Relaxed crystal structures

Tl2Bi2SnO6 (P-3), relaxed in r2SCAN+rVV10:
{"group": "P-3", "cell": {"a": 5.812, "c": 7.132}, "sites": [["Tl", "2d", "1/3", "2/3", 0.3993], ["Bi", "2d", "1/3", "2/3", 0.924], ["Sn", "1a", 0, 0, 0], ["O", "6g", 0.0973, 0.3507, 0.1422]]}

TlGaO2(OH)2 (Cm), relaxed in r2SCAN+rVV10:
{"group": "Cm", "cell": {"a": 9.414, "b": 3.181, "c": 5.66, "beta": 101.12}, "sites": [["Tl", "2a", 0, 0, 0], ["Ga", "2a", 0.007, 0.5, 0.498], ["O", "2a", 0.1234, 0, 0.6768], ["H", "2a", 0.2325, 0, 0.7027], ["O", "2a", 0.1284, 0.5, 0.2454], ["H", "2a", 0.2416, 0.5, 0.2836], ["O", "2a", 0.9011, 0.5, 0.7574], ["O", "2a", 0.9021, 0, 0.3271]]}

TlAlO2(OH)2 (Pc), relaxed in r2SCAN+rVV10:
{"group": "Pc", "cell": {"a": 5.003, "b": 6.444, "c": 5.331, "beta": 113.1}, "sites": [["Tl", "2a", 0, 0.6328, 0], ["Al", "2a", 0.043, 0.111, 0.0091], ["O", "2a", 0.2707, 0.0971, 0.409], ["H", "2a", 0.4908, 0.0966, 0.4957], ["O", "2a", 0.2739, 0.6627, 0.4589], ["H", "2a", 0.4873, 0.6699, 0.4914], ["O", "2a", 0.8354, 0.0891, 0.6231], ["O", "2a", 0.8173, 0.6665, 0.5563]]}

TlCoO2(OH)2 (Cm), relaxed in r2SCAN+rVV10:
{"group": "Cm", "cell": {"a": 9.264, "b": 3.06, "c": 5.661, "beta": 102.54}, "sites": [["Tl", "2a", 0, 0, 0], ["Co", "2a", 0.0201, 0.5, 0.502], ["O", "2a", 0.1258, 0, 0.6722], ["H", "2a", 0.2372, 0, 0.682], ["O", "2a", 0.1347, 0.5, 0.2607], ["H", "2a", 0.2499, 0.5, 0.3041], ["O", "2a", 0.9038, 0.5, 0.7335], ["O", "2a", 0.9122, 0, 0.3372]]}

TlCoO2(OH)2 (Pc), relaxed in r2SCAN+rVV10:
{"group": "Pc", "cell": {"a": 4.989, "b": 6.493, "c": 5.291, "beta": 114.95}, "sites": [["Tl", "2a", 0, 0.6287, 0], ["Co", "2a", 0.0604, 0.1081, 0.0173], ["O", "2a", 0.2744, 0.1044, 0.422], ["H", "2a", 0.4998, 0.093, 0.505], ["O", "2a", 0.2834, 0.6718, 0.4669], ["H", "2a", 0.4947, 0.6919, 0.4907], ["O", "2a", 0.8404, 0.0893, 0.6231], ["O", "2a", 0.8214, 0.6792, 0.5461]]}

TlRhO2(OH)2 (Pm), relaxed in r2SCAN+rVV10:
{"group": "Pm", "cell": {"a": 4.865, "b": 3.238, "c": 5.836, "beta": 112.54}, "sites": [["Tl", "1a", 0, 0, 0], ["Rh", "1b", 0.0482, 0.5, 0.5174], ["O", "1a", 0.2627, 0, 0.4401], ["H", "1a", 0.4906, 0, 0.4978], ["O", "1b", 0.2658, 0.5, 0.8928], ["H", "1b", 0.4912, 0.5, 0.9992], ["O", "1b", 0.8084, 0.5, 0.1527], ["O", "1a", 0.8271, 0, 0.581]]}

TlRhO2(OH)2 (P21), relaxed in r2SCAN+rVV10:
{"group": "P2_1", "cell": {"a": 4.497, "b": 5.148, "c": 6.623, "beta": 90.91}, "sites": [["Tl", "2a", 0.2175, 0, 0.8779], ["Rh", "2a", 0.2392, 0.0067, 0.3898], ["O", "2a", 0.0222, 0.3924, 0.8388], ["O", "2a", 0.0293, 0.3586, 0.3937], ["O", "2a", 0.5054, 0.6348, 0.8402], ["O", "2a", 0.4746, 0.6535, 0.3853], ["H", "2a", 0.3136, 0.5242, 0.8334], ["H", "2a", 0.296, 0.5278, 0.3904]]}

TlRhO2(OH)2 (Pc), relaxed in r2SCAN+rVV10:
{"group": "Pc", "cell": {"a": 4.996, "b": 6.705, "c": 5.618, "beta": 114.96}, "sites": [["Tl", "2a", 0, 0.6252, 0], ["Rh", "2a", 0.0501, 0.1129, 0.016], ["O", "2a", 0.2682, 0.1123, 0.4202], ["H", "2a", 0.4951, 0.103, 0.5025], ["O", "2a", 0.2685, 0.6579, 0.447], ["H", "2a", 0.4892, 0.6725, 0.4919], ["O", "2a", 0.8277, 0.1005, 0.6204], ["O", "2a", 0.8125, 0.6669, 0.5659]]}

TlRhO2(OH)2 (C2/c), relaxed in r2SCAN+rVV10:
{"group": "C2/c", "cell": {"a": 9.702, "b": 6.706, "c": 5.649, "beta": 112.11}, "sites": [["Tl", "4e", 0, 0.6135, 0.25], ["Rh", "4e", 0, 0.118, 0.25], ["O", "8f", 0.1084, 0.1101, 0.6358], ["O", "8f", 0.1157, 0.6649, 0.6758], ["H", "8f", 0.2225, 0.1281, 0.7079]]}
